Relaxed structures from a DFT study of PH2 adsorbed on Al-terminated θ-CuAl2(001)

They can include metastable forms and reference structures, such as a clean host or a free molecule. Learned potentials proposed many of the starting structures, and made any amorphous part.

A slab (Al64Cu24H2P), relaxed in rev-vdW-DF2 with the first 48 atoms held:
91
Lattice="12.0884 0 0 0 12.0884 0 0 0 22.5" pbc="T T F"
Al 3.979 0.957 6
Al 10.023 0.957 6
Al 0.957 2.065 6
Al 7.001 2.065 6
Al 5.088 3.979 6
Al 11.132 3.979 6
Al 2.065 5.088 6
Al 8.11 5.088 6
Al 3.979 7.001 6
Al 10.023 7.001 6
Al 0.957 8.11 6
Al 7.001 8.11 6
Al 5.088 10.023 6
Al 11.132 10.023 6
Al 2.065 11.132 6
Al 8.11 11.132 6
Cu 0 0 7.218
Cu 6.044 0 7.218
Cu 3.022 3.022 7.218
Cu 9.066 3.022 7.218
Cu 0 6.044 7.218
Cu 6.044 6.044 7.218
Cu 3.022 9.066 7.218
Cu 9.066 9.066 7.218
Al 2.065 0.957 8.435
Al 8.11 0.957 8.435
Al 5.088 2.065 8.435
Al 11.132 2.065 8.435
Al 0.957 3.979 8.435
Al 7.001 3.979 8.435
Al 3.979 5.088 8.435
Al 10.023 5.088 8.435
Al 2.065 7.001 8.435
Al 8.11 7.001 8.435
Al 5.088 8.11 8.435
Al 11.132 8.11 8.435
Al 0.957 10.023 8.435
Al 7.001 10.023 8.435
Al 3.979 11.132 8.435
Al 10.023 11.132 8.435
Cu 0 0 9.653
Cu 6.044 0 9.653
Cu 3.022 3.022 9.653
Cu 9.066 3.022 9.653
Cu 0 6.044 9.653
Cu 6.044 6.044 9.653
Cu 3.022 9.066 9.653
Cu 9.066 9.066 9.653
Al 10.022 0.939 10.816
Al 3.978 0.956 10.764
Al 0.949 2.085 10.81
Al 11.139 3.959 10.81
Al 2.067 5.106 10.816
Al 8.11 5.087 10.764
Al 3.961 7 10.816
Al 10.003 6.981 10.822
Al 0.942 8.124 10.81
Al 6.981 8.117 10.81
Al 5.107 10.016 10.81
Al 11.146 10.008 10.809
Al 8.128 11.133 10.816
Al 2.086 11.152 10.822
Al 6.974 2.092 10.88
Al 5.114 3.952 10.88
Cu 6.071 0.008 12.131
Cu 3.03 3.048 12.131
Cu 9.058 2.996 12.131
Cu 6.018 6.036 12.131
Cu 12.068 6.046 12.118
Cu 9.068 9.046 12.118
Cu 3.02 9.087 12.118
Cu 0.021 12.086 12.118
Al 8.246 0.821 13.049
Al 3.843 5.223 13.049
Al 2.072 0.942 13.102
Al 11.175 2.079 13.108
Al 0.913 3.963 13.108
Al 10.017 5.103 13.102
Al 8.124 6.995 13.102
Al 2.006 7.061 13.149
Al 11.162 8.14 13.098
Al 5.101 8.152 13.108
Al 0.926 9.992 13.098
Al 6.986 9.979 13.108
Al 3.964 11.139 13.102
Al 10.083 11.072 13.149
Al 4.774 1.752 13.257
Al 7.317 4.295 13.259
P 6.045 3.023 14.882
H 6.818 2.248 15.794
H 5.27 3.795 15.795

A slab (Al64Cu24H2P), relaxed in rev-vdW-DF2 with the first 48 atoms held:
91
Lattice="12.0884 0 0 0 12.0884 0 0 0 22.5" pbc="T T F"
Al 3.979 0.957 6
Al 10.023 0.957 6
Al 0.957 2.065 6
Al 7.001 2.065 6
Al 5.088 3.979 6
Al 11.132 3.979 6
Al 2.065 5.088 6
Al 8.11 5.088 6
Al 3.979 7.001 6
Al 10.023 7.001 6
Al 0.957 8.11 6
Al 7.001 8.11 6
Al 5.088 10.023 6
Al 11.132 10.023 6
Al 2.065 11.132 6
Al 8.11 11.132 6
Cu 0 0 7.218
Cu 6.044 0 7.218
Cu 3.022 3.022 7.218
Cu 9.066 3.022 7.218
Cu 0 6.044 7.218
Cu 6.044 6.044 7.218
Cu 3.022 9.066 7.218
Cu 9.066 9.066 7.218
Al 2.065 0.957 8.435
Al 8.11 0.957 8.435
Al 5.088 2.065 8.435
Al 11.132 2.065 8.435
Al 0.957 3.979 8.435
Al 7.001 3.979 8.435
Al 3.979 5.088 8.435
Al 10.023 5.088 8.435
Al 2.065 7.001 8.435
Al 8.11 7.001 8.435
Al 5.088 8.11 8.435
Al 11.132 8.11 8.435
Al 0.957 10.023 8.435
Al 7.001 10.023 8.435
Al 3.979 11.132 8.435
Al 10.023 11.132 8.435
Cu 0 0 9.653
Cu 6.044 0 9.653
Cu 3.022 3.022 9.653
Cu 9.066 3.022 9.653
Cu 0 6.044 9.653
Cu 6.044 6.044 9.653
Cu 3.022 9.066 9.653
Cu 9.066 9.066 9.653
Al 10.03 0.943 10.832
Al 3.968 0.951 10.813
Al 0.959 2.085 10.825
Al 6.992 2.079 10.822
Al 5.085 3.979 10.841
Al 11.152 3.981 10.82
Al 2.068 5.106 10.797
Al 8.125 5.103 10.811
Al 3.949 6.992 10.8
Al 10.027 7.006 10.826
Al 6.986 8.11 10.812
Al 5.104 10.006 10.798
Al 11.15 10.005 10.774
Al 2.076 11.134 10.827
Al 8.133 11.142 10.815
Al 0.979 8.129 10.909
Cu 0.024 0.017 12.144
Cu 6.069 0.004 12.12
Cu 9.077 3.011 12.128
Cu 3.026 3.051 12.137
Cu 6.019 6.034 12.125
Cu 3.022 9.076 12.099
Cu 9.036 9.06 12.111
Cu 0.01 6.093 12.153
Al 11.164 8.258 13.035
Al 2.137 0.936 13.101
Al 8.214 0.863 13.079
Al 5.121 2.09 13.11
Al 11.203 2.147 13.094
Al 6.977 3.944 13.103
Al 0.962 4.024 13.135
Al 9.995 5.115 13.105
Al 3.822 5.244 13.062
Al 8.123 6.953 13.096
Al 5.08 8.119 13.103
Al 6.942 9.972 13.086
Al 10.075 11.074 13.142
Al 3.989 11.157 13.086
Al 1.016 10.138 13.261
Al 1.98 7.114 13.384
P 1.637 8.787 15.161
H 2.849 9.005 15.893
H 0.73 8.596 16.247
